Relaxed surfaces of Cu2ZnBSe3Br (Pmn21)

Miller indices refer to the conventional cell with roughly a = 7.4 Å, b = 6.6 Å, c = 6.8 Å. A slab's termination, or an adsorbate's site, needn't be the most stable one. Unless it was free, the lattice is the bulk crystal's, which may come from another functional.

A (010) slab (4 B, 4 Br, 8 Cu, 12 Se and 4 Zn atoms), relaxed in r2SCAN:
32
Lattice="6.7109 0 0 0 7.3739 0 0 0 25.1259" pbc="T T F"
Se 2.426 2.022 6.949
Se 2.426 5.352 6.949
Cu 0.302 1.78 7.799
Cu 0.302 5.594 7.799
B 2.439 3.687 8.031
Br 5.516 3.687 7.99
Zn 3.078 0 8.209
Se 5.65 0 8.502
Se 2.279 3.687 10.033
Zn 6.536 3.687 10.256
Br 2.201 0 10.495
B 5.801 0 10.471
Cu 3.316 2.037 11.415
Cu 3.316 5.337 11.415
Se 5.685 1.692 11.497
Se 5.685 5.682 11.497
Se 2.33 1.995 13.629
Se 2.33 5.379 13.629
Cu 6.671 1.65 13.711
Cu 6.671 5.724 13.711
Br 5.557 3.687 14.631
B 2.445 3.687 14.655
Zn 3.18 0 14.87
Se 5.635 0 15.093
Se 2.294 3.687 16.624
Zn 6.433 3.687 16.917
Br 2.161 0 17.136
B 5.794 0 17.095
Cu 3.657 1.907 17.326
Cu 3.657 5.467 17.326
Se 5.782 1.665 18.177
Se 5.782 5.709 18.177

A (120) slab (8 B, 8 Br, 16 Cu, 24 Se and 8 Zn atoms), relaxed in r2SCAN:
64
Lattice="6.7109 0 0 0 16.149 0 0 0 27.253" pbc="T T F"
Se 2.072 1.669 7.185
Se 5.332 14.927 7.605
Cu 0.13 0.52 7.685
Zn 3.327 16.061 8.183
Se 2.557 4.69 8.558
Br 5.512 2.531 8.748
B 2.187 2.79 8.844
Br 2.039 14.256 9.318
Cu 0.45 4.141 9.353
B 5.523 14.16 9.45
Se 5.851 12.264 9.611
Se 2.651 8.196 10.029
Cu 3.653 12.691 10.033
Zn 3.402 5.907 10.521
Se 2.237 1.788 10.611
Se 5.953 5.766 10.715
Zn 6.492 1.53 10.8
Cu 0.566 7.844 10.983
Cu 3.234 15.787 11.008
Se 5.591 15.397 11.061
Se 2.302 11.235 11.477
B 2.406 9.222 11.68
Cu 6.681 11.702 11.75
Br 5.585 9.308 11.786
Cu 3.333 2.697 12.526
Br 2.317 4.945 12.498
B 5.895 4.918 12.511
Se 5.711 2.954 12.714
Cu 6.663 14.434 12.999
Se 2.322 14.865 13.107
Zn 3.149 12.5 13.399
Se 2.232 8.456 13.522
Se 5.588 12.432 13.731
Zn 6.504 8.388 13.854
Se 5.677 6.023 14.146
Cu 3.307 6.454 14.254
Se 2.356 1.785 14.539
Cu 6.689 2.042 14.727
B 2.539 15.97 14.742
Br 5.673 15.943 14.755
Cu 3.326 9.187 15.503
Br 2.23 11.58 15.467
B 5.761 11.666 15.573
Se 5.658 9.653 15.776
Cu 6.589 5.101 16.245
Se 2.236 5.491 16.192
Cu 3.922 13.044 16.27
Zn 3.136 3.209 16.453
Se 2.598 15.122 16.538
Se 5.592 2.952 16.642
Zn 0.047 14.981 16.732
Cu 0.298 8.197 17.22
Se 6.007 12.692 17.224
Se 2.495 8.624 17.642
B 2.168 6.728 17.803
Cu 3.806 0.598 17.9
Br 5.395 6.632 17.935
B 5.542 1.949 18.409
Br 2.157 2.208 18.505
Se 5.913 0.049 18.695
Zn 6.682 4.827 19.07
Cu 3.485 4.219 19.568
Se 1.976 5.962 19.648
Se 5.428 3.07 20.068

A (110) slab (6 B, 6 Br, 12 Cu, 18 Se and 6 Zn atoms), relaxed in r2SCAN:
48
Lattice="6.7109 0 0 0 9.8827 0 0 0 27.8803" pbc="T T F"
Se 5.54 7.987 7.094
Se 2.268 0.972 7.544
Cu 0.241 9.712 7.783
Zn 3.515 8.865 7.945
Se 5.934 4.837 8.192
Br 2.147 6.875 8.501
B 5.653 6.702 8.633
Cu 3.751 5.169 8.762
Br 5.564 1.334 9.281
B 2.433 1.488 9.445
Se 2.386 3.418 9.843
Cu 6.688 3.53 10.01
Se 5.653 7.409 10.536
Cu 3.295 7.806 10.624
Se 2.295 0.088 10.869
Zn 6.526 9.706 10.94
Se 5.661 3.791 12.146
Zn 3.216 4.048 12.078
Cu 6.677 5.961 12.17
Se 2.326 6.35 12.376
Cu 3.331 0.412 13.003
Se 5.716 0.527 13.205
B 5.839 2.463 13.6
Br 2.176 2.521 13.654
Br 5.532 6.853 14.226
B 2.484 6.911 14.28
Se 2.36 8.847 14.675
Cu 6.686 8.962 14.878
Se 5.682 3.023 15.504
Cu 3.322 3.413 15.71
Se 2.306 5.583 15.735
Zn 6.572 5.326 15.802
Zn 3.171 9.55 16.941
Se 5.65 9.286 17.011
Cu 6.651 1.568 17.257
Se 2.298 1.964 17.345
Cu 3.332 5.844 17.871
Se 5.741 5.956 18.037
B 5.789 7.886 18.435
Br 2.209 8.04 18.599
Cu 0.395 4.205 19.118
B 2.297 2.672 19.247
Br 5.502 2.499 19.38
Se 2.578 4.537 19.688
Zn 0.16 0.509 19.936
Cu 3.597 9.544 20.098
Se 5.624 8.402 20.336
Se 2.184 1.387 20.786

A (230) slab (12 B, 12 Br, 24 Cu, 36 Se and 12 Zn atoms), relaxed in r2SCAN with the first 50 atoms held:
96
Lattice="6.7109 0 0 0 25.7399 0 0 0 27.4666" pbc="T T F"
B 2.515 18.121 10.847
Zn 3.222 5.158 11.004
Se 2.377 7.5 10.977
Se 5.733 11.78 10.994
Br 2.206 13.728 11.019
B 5.87 13.761 10.965
Cu 0.005 20.365 11.014
Cu 3.361 24.68 10.972
Se 5.68 5.065 11.159
Se 2.324 17.115 12.538
Cu 3.361 1.816 12.682
B 2.515 8.42 12.732
Br 5.561 8.452 12.677
Se 2.377 10.4 12.703
Se 5.733 14.68 12.719
Zn 6.577 17.023 12.693
Cu 0.005 23.24 12.725
B 5.87 4.06 12.85
Se 5.733 2.079 12.879
Br 2.206 4.027 12.904
Cu 0.005 10.664 12.899
Cu 3.361 14.979 12.857
Zn 3.222 21.196 12.889
Se 2.377 23.539 12.862
Se 5.68 21.104 13.044
Se 2.324 7.414 14.423
Se 2.377 0.699 14.588
Se 5.733 4.979 14.604
Zn 6.577 7.321 14.578
Cu 0.005 13.539 14.61
Cu 3.361 17.854 14.567
B 2.515 24.458 14.617
Br 5.561 24.491 14.562
Cu 3.361 5.278 14.742
Se 2.377 13.837 14.747
B 5.87 20.098 14.735
Cu 0.005 0.962 14.784
Zn 3.222 11.495 14.774
Se 5.733 18.118 14.764
Br 2.206 20.066 14.789
Se 5.68 11.403 14.929
Se 2.324 23.453 16.308
Br 5.561 14.789 16.447
Cu 0.005 3.838 16.495
Cu 3.361 8.153 16.452
B 2.515 14.757 16.502
Se 2.377 16.738 16.473
Se 5.733 21.018 16.489
Zn 6.577 23.36 16.463
B 5.87 10.397 16.62
Se 2.047 1.344 7.263
Se 5.311 24.169 7.344
Cu 0.107 0.149 7.612
Zn 3.312 25.232 8.06
Br 5.435 2.012 8.884
Se 2.395 4.223 8.92
B 2.146 2.285 9.031
Se 5.92 21.306 8.993
Se 2.438 17.302 9.056
B 5.544 23.199 9.088
Br 2.086 23.34 9.081
Se 5.72 14.601 9.182
Cu 0.311 16.504 9.542
Cu 3.743 21.726 9.524
Cu 0.293 3.611 9.664
Zn 3.59 15.391 9.878
Se 2.249 1.103 10.676
Br 5.597 18.111 10.745
Zn 6.503 0.858 10.816
Se 2.394 20.122 10.845
Se 5.672 24.276 10.821
Cu 3.524 11.829 11.338
Cu 0.248 6.956 11.509
Cu 3.604 21.562 15.957
Cu 0.168 16.689 16.129
Se 2.317 4.242 16.646
Se 5.749 8.396 16.622
Zn 3.148 1.92 16.65
Br 2.242 10.407 16.722
Se 5.604 1.675 16.791
Zn 0.235 13.127 17.588
Cu 3.649 24.907 17.803
Cu 0.388 6.792 17.943
Cu 3.666 12.014 17.925
Se 2.365 13.917 18.285
B 5.502 0.493 18.436
Br 5.441 5.178 18.385
B 2.188 5.319 18.378
Se 5.793 11.216 18.41
Se 2.564 7.212 18.474
Se 5.75 24.295 18.547
Br 2.079 0.766 18.582
Zn 6.668 3.286 19.406
Cu 3.462 2.629 19.854
Se 1.956 4.349 20.123
Se 5.402 1.434 20.204
